Relaxed surfaces of CsS (Pbam)

Miller indices refer to the conventional cell with roughly a = 10.9 Å, b = 5.5 Å, c = 4.4 Å. A slab's termination, or an adsorbate's site, needn't be the most stable one. Unless it was free, the lattice is the bulk crystal's, which may come from another functional.

A (021) slab (20 Cs and 20 S atoms), relaxed in r2SCAN+rVV10:
40
Lattice="10.6696 0 0 0 10.5169 0 0 0 27.0882" pbc="T T F"
S 6.108 3.597 8.179
S 9.896 8.856 8.179
Cs 1.32 0.912 8.284
Cs 4.015 6.171 8.284
Cs 7.156 0.548 8.797
Cs 8.848 5.807 8.797
S 4.445 2.817 9.253
S 0.89 8.076 9.253
S 9.816 2.227 10.534
S 6.188 7.485 10.534
Cs 1.447 4.804 10.779
Cs 3.888 10.062 10.779
Cs 6.791 4.161 11.444
Cs 9.214 9.42 11.444
S 0.823 1.494 11.624
S 4.512 6.752 11.624
S 6.187 0.653 13.019
S 9.817 5.912 13.019
Cs 3.803 3.176 13.193
Cs 1.532 8.435 13.193
Cs 9.138 2.662 13.895
Cs 6.866 7.92 13.895
S 0.852 5.185 14.07
S 4.483 10.443 14.07
S 6.158 4.344 15.464
S 9.847 9.603 15.464
Cs 1.456 1.677 15.644
Cs 3.879 6.935 15.644
Cs 6.782 1.035 16.309
Cs 9.223 6.293 16.309
S 4.481 3.612 16.554
S 0.854 8.87 16.554
S 9.78 3.021 17.835
S 6.225 8.279 17.835
Cs 3.514 0.031 18.291
Cs 1.821 5.29 18.291
Cs 6.655 4.926 18.804
Cs 9.349 10.184 18.804
S 0.774 2.241 18.909
S 4.561 7.499 18.909

A (311) slab (24 Cs and 24 S atoms), relaxed in r2SCAN+rVV10:
48
Lattice="7.2287 0 0 0.8433 14.9577 0 0 0 30.8633" pbc="T T F"
S 1.188 1.351 8.186
Cs 1.451 4.546 8.202
Cs 6.265 7.469 8.617
S 2.42 7.965 8.859
S 1.345 9.69 9.495
Cs 2.084 13.378 9.715
S 1.945 1.877 10.096
Cs 4.555 10.368 10.054
Cs 5.636 1.573 10.172
S 6.173 13.275 10.864
Cs 3.568 4.686 11.335
S 6.864 5.415 11.255
S 5.842 7.16 11.941
Cs 1.959 7.761 12.247
S 7.261 14.065 12.505
Cs 6.976 10.628 12.774
Cs 3.808 14.336 13.041
S 3.546 10.912 13.344
Cs 0.699 2.321 13.398
S 4.151 2.89 14.017
S 3.119 4.658 14.606
Cs 6.518 5.287 14.861
S 4.585 11.592 15.069
Cs 4.142 8.126 15.185
Cs 1.239 11.993 15.678
S 0.796 8.528 15.795
Cs 6.092 14.832 16.003
S 1.419 0.504 16.257
S 0.387 2.271 16.846
Cs 3.839 2.84 17.466
S 1.836 9.207 17.519
Cs 1.573 5.783 17.822
Cs 5.634 9.491 18.089
S 5.349 6.055 18.358
Cs 3.422 12.358 18.617
S 6.768 12.96 18.923
Cs 0.97 0.476 19.528
S 5.746 14.704 19.608
S 6.438 6.845 20
Cs 6.131 3.589 20.691
S 2.593 3.285 20.768
Cs 0.827 9.752 20.81
Cs 3.297 6.742 21.149
S 4.036 10.429 21.368
S 2.961 12.155 22.005
Cs 6.345 12.651 22.246
Cs 3.087 0.616 22.662
S 3.35 3.811 22.678

A (210) slab (16 Cs and 16 S atoms), relaxed in r2SCAN+rVV10 with the first 11 atoms held:
32
Lattice="4.4102 0 0 0 15.6543 0 0 0 33.4854" pbc="T T F"
S 2.205 4.1 14.215
S 2.205 15.165 14.94
S 2.205 13.062 15.272
S 2.205 8.473 15.997
Cs 0 2.3 16.628
Cs 0 5.982 16.878
Cs 0 10.783 17.239
Cs 0 14.464 17.488
S 2.205 8.291 18.119
S 2.205 3.702 18.844
S 2.205 1.599 19.176
S 2.205 0.324 8.387
Cs 0 13.614 8.986
Cs 0 9.389 9.114
Cs 0 2.564 9.54
S 2.205 0.023 10.491
S 2.205 11.054 10.943
S 2.205 8.979 11.42
S 2.205 4.155 12.09
Cs 0 13.767 12.729
Cs 0 1.75 13.031
Cs 0 6.491 13.089
Cs 0 10.287 13.672
S 2.205 12.712 19.785
Cs 0 6.59 20.388
Cs 0 10.296 21.033
Cs 0 14.885 21.161
Cs 0 3.107 21.326
S 2.205 12.602 21.907
S 2.205 7.748 22.677
S 2.205 5.634 22.897
Cs 0 6.986 24.932

A (421) slab (32 Cs and 32 S atoms), relaxed in r2SCAN+rVV10 with the first 24 atoms held:
64
Lattice="10.5169 0 0 4.2785 14.3576 0 0 0 31.445" pbc="T T F"
S 7.33 10.581 13.197
Cs 11.632 7.116 13.545
Cs 2.675 3.78 13.772
S 1.492 0.549 13.86
S 5.906 2.665 14.015
Cs 9.001 13.792 14.103
Cs 10.561 10.456 14.331
S 4.346 6.991 14.678
S 3.631 8.974 14.982
Cs 7.934 5.509 15.329
Cs 9.493 2.173 15.557
S 12.588 13.299 15.645
S 2.207 1.058 15.8
Cs 5.302 12.185 15.888
Cs 6.862 8.849 16.115
S 11.164 5.384 16.463
S 10.449 7.366 16.767
Cs 4.235 3.902 17.114
Cs 5.794 0.565 17.342
S 8.89 11.692 17.43
S 13.303 13.809 17.585
Cs 12.12 10.578 17.672
Cs 3.163 7.242 17.9
S 7.465 3.777 18.248
S 2.502 5.883 8.421
Cs 3.361 8.994 8.4
Cs 12.464 12.774 8.408
S 5.13 11.988 9.384
S 4.551 13.997 9.768
Cs 10.274 6.976 10.015
Cs 1.668 3.11 10.088
Cs 8.36 10.382 10.062
S 8.995 3.985 10.315
S 3.036 6.355 10.418
S 11.689 10.375 10.817
Cs 7.582 13.922 10.855
S 10.892 12.291 11.291
Cs 6.251 5.24 11.735
Cs 4.788 8.818 11.923
Cs 8.392 1.25 12.04
S 5.117 2.109 12.132
S 9.729 4.449 12.253
Cs 3.67 12.217 12.544
S 8.058 8.61 12.839
S 6.737 5.748 18.606
Cs 11.126 2.141 18.901
S 5.067 9.909 19.192
S 9.678 12.249 19.313
Cs 6.404 13.108 19.405
Cs 10.007 5.54 19.522
Cs 8.544 9.117 19.71
S 3.903 2.067 20.154
Cs 7.213 0.436 20.59
S 3.106 3.983 20.628
S 11.76 8.002 21.027
S 5.8 10.373 21.13
Cs 6.435 3.976 21.383
Cs 4.521 7.381 21.43
Cs 13.128 11.248 21.356
S 10.244 0.36 21.677
S 9.666 2.37 22.061
Cs 2.332 1.584 23.037
Cs 11.434 5.363 23.045
S 12.293 8.474 23.024

A (421) slab (44 Cs and 44 S atoms), relaxed in r2SCAN+rVV10 with the first 22 atoms held:
88
Lattice="10.5169 0 0 4.2785 14.3576 0 0 0 36.7996" pbc="T T F"
Cs 5.302 12.185 15.888
Cs 6.862 8.849 16.115
S 11.164 5.384 16.463
S 10.449 7.366 16.767
Cs 4.235 3.902 17.114
Cs 5.794 0.565 17.342
S 8.89 11.692 17.43
S 13.303 13.809 17.585
Cs 12.12 10.578 17.672
Cs 3.163 7.242 17.9
S 7.465 3.777 18.248
S 6.75 5.759 18.552
Cs 11.053 2.295 18.899
Cs 6.374 13.316 19.127
S 5.191 10.085 19.215
S 9.605 12.201 19.37
Cs 8.421 8.971 19.457
Cs 9.981 5.634 19.685
S 3.766 2.17 20.033
S 3.052 4.152 20.336
Cs 7.354 0.687 20.684
Cs 13.192 11.709 20.912
Cs 12.551 12.813 8.339
S 2.572 5.928 8.426
Cs 3.469 9.024 8.424
S 5.198 12.019 9.367
S 4.63 14.035 9.73
Cs 1.678 3.127 10.001
Cs 10.326 7.01 9.995
Cs 8.408 10.417 10.057
S 8.998 4.02 10.233
S 3.077 6.379 10.436
S 11.75 10.433 10.747
Cs 7.629 13.915 10.949
S 10.955 12.351 11.215
Cs 6.248 5.217 11.724
Cs 8.387 1.276 11.951
Cs 4.859 8.853 11.978
S 5.148 2.087 12.205
S 9.737 4.444 12.179
Cs 3.718 12.27 12.505
S 8.133 8.662 12.855
S 7.455 10.649 13.232
Cs 11.621 7.086 13.55
Cs 2.61 3.717 13.713
S 1.542 0.485 13.868
S 5.938 2.684 14.077
Cs 10.729 10.5 14.201
Cs 9.066 13.773 14.225
S 4.335 7.03 14.698
S 3.606 9.007 15.014
Cs 7.91 5.504 15.26
Cs 9.473 2.133 15.456
S 12.588 13.276 15.652
S 2.223 1.033 15.807
S 11.993 8.503 20.993
S 5.906 10.617 21.147
Cs 4.742 7.403 21.344
Cs 6.305 4.032 21.54
S 10.609 0.529 21.785
S 9.881 2.507 22.102
Cs 9.428 10.121 22.575
Cs 7.766 13.394 22.598
S 8.278 6.852 22.723
S 12.674 9.051 22.932
Cs 11.605 5.819 23.086
Cs 2.595 2.451 23.25
S 11.04 13.245 23.568
S 6.083 0.874 23.944
Cs 4.259 11.623 24.295
S 4.479 5.092 24.621
S 9.068 7.449 24.595
Cs 9.357 0.683 24.822
Cs 5.828 8.26 24.848
Cs 7.968 4.319 25.076
S 7.539 11.543 25.584
Cs 10.865 9.979 25.85
S 6.745 13.46 26.053
S 11.139 3.157 26.364
S 5.218 5.516 26.566
Cs 10.086 13.477 26.743
Cs 3.89 2.526 26.804
Cs 2.02 6.409 26.798
S 3.347 9.859 27.07
S 13.297 11.874 27.432
Cs 0.23 0.512 28.376
S 1.127 3.609 28.374
Cs 5.943 11.081 28.46

A (411) slab (28 Cs and 28 S atoms), relaxed in r2SCAN+rVV10 with the first 20 atoms held:
56
Lattice="7.2287 0 0 3.534 17.5843 0 0 0 31.9021" pbc="T T F"
S 0.825 1.198 13.413
S 3.938 12.397 13.685
Cs 1.201 4.602 13.761
Cs 7.292 12.96 14.093
Cs 6.161 7.402 14.551
Cs 5.023 15.76 14.882
S 2.287 7.965 14.959
S 1.865 1.579 15.231
S 8.897 16.005 15.533
S 8.476 9.619 15.805
Cs 5.739 1.824 15.882
Cs 4.602 10.182 16.213
Cs 3.47 4.625 16.671
Cs 9.561 12.983 17.003
S 6.825 5.188 17.079
S 9.937 16.386 17.351
S 6.207 13.228 17.653
S 5.785 6.841 17.925
Cs 6.583 16.631 18.002
Cs 1.911 7.404 18.333
Cs 7.456 15.748 8.203
S 3.438 16.367 8.776
S 6.554 7.047 9.2
S 6.012 0.433 9.524
Cs 6.566 10.2 9.613
Cs 2.06 1.034 9.939
Cs 4.25 13.159 10.325
Cs 6.717 3.966 10.401
S 7.669 13.494 10.692
S 7.342 7.397 11.139
Cs 3.812 7.136 11.269
S 3.519 3.837 11.419
S 6.666 15.177 11.525
Cs 9.974 15.818 12.043
Cs 8.889 10.131 12.568
S 4.969 10.782 12.749
Cs 4.224 0.945 12.84
S 4.604 4.341 13.173
Cs 0.731 1.796 18.823
Cs 6.812 10.198 19.222
S 4.066 2.321 19.271
S 7.323 13.633 19.416
S 3.379 10.4 19.782
S 3.044 3.963 20.172
Cs 6.359 4.632 20.296
Cs 4.12 13.767 20.254
Cs 8.864 16.532 20.762
S 4.843 17.142 21.359
Cs 4.159 7.549 21.642
S 4.416 10.82 21.592
S 7.871 7.303 21.801
S 7.462 1.194 22.194
Cs 3.611 1.639 22.533
Cs 8.355 10.679 22.545
Cs 1.24 4.482 23.39
S 8.683 7.632 23.734

A (510) slab (32 Cs and 32 S atoms), relaxed in r2SCAN+rVV10 with the first 28 atoms held:
64
Lattice="4.4102 0 0 0 30.5605 0 0 0 35.4573" pbc="T T F"
Cs 0 8.448 13.957
S 2.205 11.057 14.219
Cs 0 18.388 14.45
S 2.205 1.729 14.647
Cs 0 4.952 15.138
Cs 0 27.251 15.269
S 2.205 30.474 15.76
Cs 0 13.815 15.957
S 2.205 16.424 16.218
S 2.205 21.146 16.189
Cs 0 23.755 16.45
S 2.205 7.096 16.647
Cs 0 10.319 17.137
Cs 0 2.057 17.269
S 2.205 5.28 17.76
Cs 0 19.182 17.956
S 2.205 21.791 18.218
S 2.205 26.513 18.188
Cs 0 29.122 18.45
S 2.205 12.463 18.647
Cs 0 15.686 19.137
Cs 0 7.424 19.269
S 2.205 10.647 19.759
Cs 0 24.549 19.956
S 2.205 1.32 20.188
S 2.205 27.158 20.217
Cs 0 3.928 20.449
S 2.205 17.83 20.646
S 2.205 0.059 8.291
Cs 0 2.565 8.443
Cs 0 19.704 9.444
Cs 0 28.659 9.747
S 2.205 5.118 10.225
S 2.205 0.605 10.345
Cs 0 7.667 10.418
S 2.205 21.786 10.724
Cs 0 24.78 11.112
S 2.205 19.957 11.813
Cs 0 3.147 11.991
S 2.205 5.803 12.24
S 2.205 10.406 12.193
Cs 0 12.964 12.433
S 2.205 26.944 12.543
Cs 0 30.177 13.141
Cs 0 21.972 13.373
S 2.205 25.128 13.66
S 2.205 15.748 14.206
Cs 0 21.022 21.113
Cs 0 12.803 21.213
S 2.205 15.995 21.731
S 2.205 6.504 22.083
S 2.205 2.053 22.186
Cs 0 30.083 22.187
S 2.205 23.15 22.624
Cs 0 8.991 22.661
Cs 0 26.343 23.045
Cs 0 18.066 23.245
S 2.205 21.307 23.693
Cs 0 4.537 23.969
S 2.205 7.053 24.137
S 2.205 28.305 24.707
Cs 0 23.357 25.214
S 2.205 26.423 25.7
Cs 0 28.408 27.094

A (521) slab (36 Cs and 36 S atoms), relaxed in r2SCAN+rVV10 with the first 28 atoms held:
72
Lattice="10.5169 0 0 7.9773 16.0642 0 0 0 32.3056" pbc="T T F"
Cs 10.073 14.651 13.248
Cs 11.053 1.927 13.392
S 6.75 5.409 13.431
S 13.303 13.516 13.365
S 3.766 1.677 14.505
Cs 9.981 5.159 14.544
S 5.191 9.635 14.571
Cs 8.421 8.5 14.688
Cs 16.891 12.855 14.843
Cs 7.354 0.132 14.987
S 3.052 3.614 15.027
S 9.605 11.721 14.96
Cs 6.282 3.364 16.139
S 8.045 15.946 16.1
S 12.009 7.839 16.166
Cs 4.722 6.705 16.284
Cs 13.192 11.06 16.438
S 9.87 1.818 16.622
S 5.906 9.925 16.555
Cs 11.632 14.401 16.582
Cs 2.583 1.568 17.735
S 14.863 14.15 17.695
S 8.31 6.044 17.761
Cs 11.541 4.909 17.879
Cs 9.493 9.264 18.033
S 6.171 0.023 18.217
S 12.724 8.13 18.151
Cs 7.934 12.605 18.178
S 2.057 1.155 8.147
Cs 2.83 4.271 8.451
Cs 11.937 7.99 8.878
Cs 9.452 14.283 9.613
Cs 9.797 2.009 9.805
S 4.585 7.088 9.794
S 16.651 15.01 9.814
S 2.568 1.452 10.182
Cs 7.813 5.439 10.271
S 14.523 9.04 10.394
S 11.137 5.378 11.021
Cs 5.879 0.214 11.303
Cs 15.672 12.247 11.308
S 12.504 13.267 11.414
Cs 7.047 8.875 11.464
S 10.33 7.235 11.679
S 17.266 15.363 11.817
Cs 4.244 3.732 11.964
S 7.494 3.484 12.889
Cs 12.019 10.366 12.899
Cs 13.626 7.005 12.969
S 8.825 11.418 13.011
Cs 17.38 15.856 19.167
S 4.522 4.097 19.297
S 11.137 12.373 19.308
Cs 7.971 3.257 19.716
S 9.102 6.394 19.685
Cs 14.797 10.626 19.711
Cs 5.846 7.259 19.938
S 10.441 14.299 19.903
Cs 13.733 13.894 20.839
S 11.208 2.106 20.91
S 7.512 10.529 21.003
Cs 3.965 1.334 21.224
S 5.259 4.322 21.277
Cs 10.819 8.705 21.318
S 6.778 12.458 21.518
Cs 12.635 5.282 21.558
S 13.907 8.663 22.317
Cs 10.093 12.158 22.44
S 13.171 10.609 22.745
Cs 8.123 15.479 22.694
S 1.266 2.378 22.933
Cs 5.735 10.241 23.891

A (521) slab (52 Cs and 52 S atoms), relaxed in r2SCAN+rVV10 with the first 28 atoms held:
104
Lattice="10.5169 0 0 7.9773 16.0642 0 0 0 38.6866" pbc="T T F"
Cs 13.192 11.06 16.438
S 9.87 1.818 16.622
S 5.906 9.925 16.555
Cs 11.632 14.401 16.582
Cs 2.583 1.568 17.735
S 14.863 14.15 17.695
S 8.31 6.044 17.761
Cs 11.541 4.909 17.879
Cs 9.493 9.264 18.033
S 6.171 0.023 18.217
S 12.724 8.13 18.151
Cs 7.934 12.605 18.178
S 11.164 12.355 19.29
Cs 17.379 15.837 19.33
S 4.611 4.248 19.357
Cs 7.842 3.114 19.474
Cs 5.794 7.468 19.629
S 9.025 6.334 19.746
Cs 14.752 10.809 19.773
S 10.449 14.291 19.812
S 7.465 10.559 20.886
Cs 13.68 14.041 20.925
S 11.429 2.453 20.952
Cs 4.143 1.318 21.069
Cs 12.612 5.673 21.224
S 5.326 4.539 21.341
Cs 11.053 9.014 21.368
S 6.75 12.496 21.408
S 2.144 1.233 8.166
Cs 2.944 4.34 8.474
Cs 12.038 8.061 8.839
Cs 9.504 14.364 9.596
Cs 9.85 2.053 9.798
S 4.675 7.133 9.795
S 16.685 15.044 9.75
S 2.618 1.529 10.211
Cs 7.893 5.49 10.269
S 14.623 9.09 10.379
S 11.225 5.454 10.975
Cs 5.895 0.244 11.229
Cs 15.636 12.294 11.237
S 12.477 13.326 11.431
S 10.42 7.312 11.63
Cs 7.122 8.888 11.553
S 17.281 15.364 11.763
Cs 4.34 3.767 12.033
S 7.611 3.498 12.89
Cs 13.705 7.07 12.943
Cs 12.059 10.412 12.921
S 8.86 11.335 13.115
Cs 9.975 14.56 13.299
Cs 11.09 1.894 13.39
S 13.297 13.618 13.369
S 6.925 5.436 13.458
Cs 10.189 5.213 14.416
S 3.792 1.711 14.564
S 5.217 9.579 14.57
Cs 8.443 8.439 14.832
Cs 16.841 12.828 14.774
Cs 7.322 0.132 14.898
S 3.071 3.649 15.078
S 9.617 11.665 15.068
Cs 6.356 3.359 16.15
S 8.032 15.946 16.093
S 12.016 7.824 16.167
Cs 4.725 6.689 16.309
S 14.292 8.76 22.432
S 7.714 0.703 22.534
Cs 10 12.249 22.588
Cs 8.913 3.912 22.786
Cs 8.443 15.625 22.795
S 1.623 2.786 22.929
S 13.577 10.701 22.942
Cs 7.301 7.233 22.985
S 11.963 14.949 24.033
S 10.545 6.917 24.124
Cs 6.287 10.477 24.126
Cs 5.174 2.14 24.293
Cs 15.312 13.864 24.326
S 8.388 1.041 24.523
Cs 3.514 5.362 24.655
S 9.835 8.844 24.698
Cs 13.105 8.699 25.5
S 6.769 5.18 25.686
S 8.213 13 25.741
S 12.759 15.331 25.955
Cs 10.466 3.42 26.106
Cs 11.68 12.188 26.095
S 6.077 7.105 26.289
Cs 1.568 0.074 26.403
Cs 9.371 6.654 27.27
S 14.89 10.998 27.304
S 3.168 3.311 27.445
Cs 6.5 1.56 27.592
Cs 7.645 10.194 27.618
S 8.966 13.183 27.719
S 12.947 5.235 27.967
Cs 16.34 14.154 28.051
S 9.556 1.463 28.72
Cs 5.751 4.965 28.843
S 8.831 3.413 29.136
Cs 14.257 8.291 29.057
S 15.463 11.219 29.334
Cs 11.891 3.026 30.327

A (320) slab (24 Cs and 24 S atoms), relaxed in r2SCAN+rVV10 with the first 18 atoms held:
48
Lattice="4.4102 0 0 0 27.3971 0 0 0 32.3472" pbc="T T F"
Cs 0 9.552 13.422
Cs 0 14.253 14.464
Cs 0 21.438 14.882
S 2.205 7.016 15.044
S 2.205 11.661 14.98
S 2.205 0.241 15.137
S 2.205 4.887 15.073
Cs 0 17.861 15.235
Cs 0 25.047 15.653
Cs 0 2.35 16.694
Cs 0 9.536 17.112
S 2.205 27.156 17.211
S 2.205 20.381 17.303
S 2.205 22.51 17.274
S 2.205 15.736 17.367
Cs 0 5.959 17.466
Cs 0 13.144 17.883
Cs 0 17.845 18.925
Cs 0 2.485 8.57
S 2.205 1.384 10.684
Cs 0 17.157 10.687
S 2.205 23.796 10.739
S 2.205 3.507 10.791
Cs 0 21.404 11.162
Cs 0 25.971 11.907
S 2.205 18.803 12.62
Cs 0 5.77 12.69
S 2.205 23.418 12.83
S 2.205 12.059 12.908
S 2.205 16.708 12.971
Cs 0 2.174 13.123
Cs 0 25.002 19.251
S 2.205 10.613 19.44
S 2.205 15.279 19.441
S 2.205 3.912 19.476
S 2.205 8.5 19.69
Cs 0 21.422 19.693
Cs 0 1.294 20.317
Cs 0 5.854 21.188
S 2.205 3.463 21.553
S 2.205 19.186 21.64
S 2.205 25.99 21.642
Cs 0 10.005 21.686
S 2.205 23.869 21.842
Cs 0 16.512 22.222
Cs 0 21.02 23.415
S 2.205 18.591 23.68
Cs 0 25.296 23.878

A (230) slab (28 Cs and 28 S atoms), relaxed in r2SCAN+rVV10 with the first 24 atoms held:
56
Lattice="4.4102 0 0 0 33.9968 0 0 0 31.7181" pbc="T T F"
Cs 0 6.77 13.583
S 2.205 26.999 13.726
Cs 0 31.947 13.697
S 2.205 0.568 14.06
S 2.205 21.453 14.063
Cs 0 24.071 14.426
S 2.205 29.019 14.397
Cs 0 15.251 14.54
Cs 0 18.746 15.38
S 2.205 4.977 15.523
Cs 0 9.926 15.495
S 2.205 12.544 15.857
S 2.205 33.429 15.861
Cs 0 2.049 16.223
S 2.205 6.998 16.195
Cs 0 27.226 16.338
Cs 0 30.722 17.178
S 2.205 16.953 17.321
Cs 0 21.902 17.292
S 2.205 11.407 17.658
S 2.205 24.519 17.655
Cs 0 14.025 18.021
S 2.205 18.974 17.992
Cs 0 5.205 18.135
Cs 0 30.211 8.233
Cs 0 4.234 8.301
S 2.205 32.476 8.707
Cs 0 8.033 10.084
Cs 0 16.449 10.123
S 2.205 2.926 10.248
S 2.205 10.428 10.464
S 2.205 31.281 10.469
Cs 0 0.083 10.681
S 2.205 5.012 10.657
Cs 0 20.251 11.852
Cs 0 28.582 11.87
S 2.205 15.042 12
S 2.205 9.347 12.294
S 2.205 22.616 12.297
Cs 0 12.053 12.36
S 2.205 17.107 12.525
Cs 0 3.247 12.842
Cs 0 8.899 19.134
S 2.205 28.852 19.236
Cs 0 33.862 19.289
S 2.205 2.56 19.358
S 2.205 23.329 19.409
S 2.205 30.922 19.729
Cs 0 17.607 19.832
Cs 0 25.736 19.858
S 2.205 6.783 21.048
S 2.205 1.454 21.173
Cs 0 3.838 21.594
Cs 0 29.559 21.628
S 2.205 8.815 21.678
Cs 0 7.354 23.453

A (511) slab (36 Cs and 36 S atoms), relaxed in r2SCAN+rVV10 with the first 26 atoms held:
72
Lattice="7.2287 0 0 6.2247 20.4719 0 0 0 34.6654" pbc="T T F"
Cs 8.43 4.745 14.399
Cs 7.714 18.709 14.849
S 3.938 12.506 15.131
S 1.865 1.586 15.548
Cs 6.161 7.449 15.475
S 11.588 18.886 15.521
Cs 7.292 13.023 15.595
S 9.516 7.966 15.939
Cs 5.739 1.763 16.221
Cs 5.023 15.727 16.67
S 8.476 9.523 16.952
Cs 3.47 4.466 17.296
S 8.897 15.903 17.342
Cs 4.602 10.041 17.416
S 12.628 19.076 17.369
S 6.825 4.984 17.76
Cs 9.273 19.252 18.042
Cs 9.561 12.745 18.491
S 5.785 6.541 18.773
Cs 0.78 1.484 19.117
Cs 9.14 7.059 19.237
S 6.207 12.921 19.164
S 9.937 16.094 19.191
S 4.134 2.002 19.581
Cs 6.583 16.27 19.863
Cs 6.871 9.763 20.312
Cs 10.244 19.267 8.227
S 6.232 19.91 8.756
S 6.103 0.985 9.688
Cs 7.189 16.436 9.952
S 6.594 7.61 10.118
Cs 2.145 1.553 10.182
S 10.489 16.855 10.572
Cs 6.555 10.703 10.853
Cs 6.741 4.398 10.992
S 9.443 18.46 11.499
Cs 4.21 13.553 11.868
Cs 12.806 18.996 11.935
S 3.535 4.177 11.986
S 7.356 7.773 12.09
Cs 3.822 7.468 12.156
S 7.623 13.898 12.245
Cs 4.28 1.134 13.093
S 6.614 15.479 13.249
S 0.855 1.349 13.692
S 4.619 4.517 13.779
Cs 8.891 10.354 13.78
Cs 9.935 16.049 13.837
S 4.969 10.99 14.044
S 3.08 3.575 20.552
S 3.468 9.918 20.948
S 7.336 13.14 20.955
Cs 11.484 18.948 20.984
Cs 6.52 4.116 21.148
S 7.598 19.406 21.483
Cs 4.158 13.17 21.83
Cs 4.045 6.737 22.221
S 0.347 0.474 22.543
Cs 8.887 15.921 22.579
Cs 3.632 1.181 22.727
S 4.532 10.043 22.788
S 7.869 6.968 22.859
S 12.084 16.438 23.272
Cs 8.449 10.312 23.549
S 11.005 17.976 24.276
S 5.129 3.706 24.475
Cs 1.434 4.018 24.573
S 8.889 7.28 24.7
Cs 7.154 18.39 24.655
Cs 5.561 7.037 25.549
Cs 5.838 0.744 25.733
S 5.784 3.847 26.487

A (511) slab (48 Cs and 48 S atoms), relaxed in r2SCAN+rVV10 with the first 28 atoms held:
96
Lattice="7.2287 0 0 6.2247 20.4719 0 0 0 40.1289" pbc="T T F"
Cs 3.47 4.466 17.296
S 8.897 15.903 17.342
Cs 4.602 10.041 17.416
S 12.628 19.076 17.369
S 6.825 4.984 17.76
Cs 9.273 19.252 18.042
Cs 9.561 12.745 18.491
S 5.785 6.541 18.773
Cs 0.78 1.484 19.117
Cs 9.14 7.059 19.237
S 6.207 12.921 19.164
S 9.937 16.094 19.191
S 4.134 2.002 19.581
Cs 6.583 16.27 19.863
Cs 6.871 9.763 20.312
S 3.094 3.559 20.594
Cs 11.542 18.974 20.938
S 3.516 9.939 20.985
S 7.247 13.111 21.012
Cs 6.449 4.077 21.058
S 7.668 19.491 21.402
Cs 11.121 13.288 21.684
Cs 4.18 6.78 22.134
S 0.404 0.577 22.416
S 8.054 6.957 22.806
S 4.556 10.129 22.833
Cs 8.852 15.992 22.759
Cs 3.758 1.094 22.88
Cs 10.267 19.261 8.203
S 6.248 19.886 8.744
S 6.131 0.97 9.675
Cs 7.212 16.453 9.919
S 6.754 7.623 10.053
Cs 2.175 1.477 10.209
S 10.502 16.872 10.561
Cs 6.757 4.384 10.895
Cs 6.587 10.716 10.868
S 9.459 18.48 11.484
Cs 4.208 13.587 11.809
S 3.553 4.158 11.909
Cs 3.831 7.445 11.924
Cs 12.831 18.979 11.941
S 7.373 7.749 12.078
S 7.63 13.909 12.2
Cs 4.34 1.14 13.108
S 6.623 15.493 13.204
S 0.913 1.351 13.704
S 4.624 4.552 13.698
Cs 8.914 10.3 13.814
Cs 9.936 16.066 13.834
S 4.972 10.997 14.004
Cs 8.425 4.731 14.293
Cs 7.711 18.741 14.889
S 3.948 12.553 15.042
Cs 6.043 7.42 15.372
Cs 7.306 13.039 15.535
S 11.595 18.888 15.521
S 1.937 1.578 15.557
S 9.488 7.94 16.014
Cs 5.81 1.805 16.242
Cs 5.03 15.735 16.676
S 8.445 9.517 16.997
S 12.197 16.484 23.239
Cs 8.424 10.342 23.478
Cs 1.59 3.814 24.023
S 11.156 18.047 24.245
S 5.43 3.981 24.645
Cs 6.091 13 24.64
S 9.07 7.203 24.659
Cs 7.278 18.581 24.693
S 9.491 13.515 25.004
Cs 5.666 7.333 25.276
Cs 5.995 0.768 25.828
S 8.448 15.093 25.982
S 2.614 0.968 26.453
S 6.531 4.198 26.452
Cs 3.369 9.999 26.46
Cs 11.873 15.647 26.64
S 6.714 10.464 26.962
Cs 3.362 4.223 27.346
Cs 9.374 18.247 27.706
Cs 8.009 6.998 28
S 5.69 12.003 28.028
Cs 8.975 12.718 28.175
S 3.67 1.076 28.298
S 5.986 18.487 28.348
S 3.975 7.498 28.748
Cs 7.59 1.381 29.04
S 2.898 9.038 29.75
S 10.454 15.245 29.928
Cs 6.281 9.431 30.133
Cs 6.761 15.551 30.125
S 7.001 18.81 30.188
Cs 10.892 18.583 31.021
Cs 3.95 12.274 31.188
S 11.041 15.381 31.961
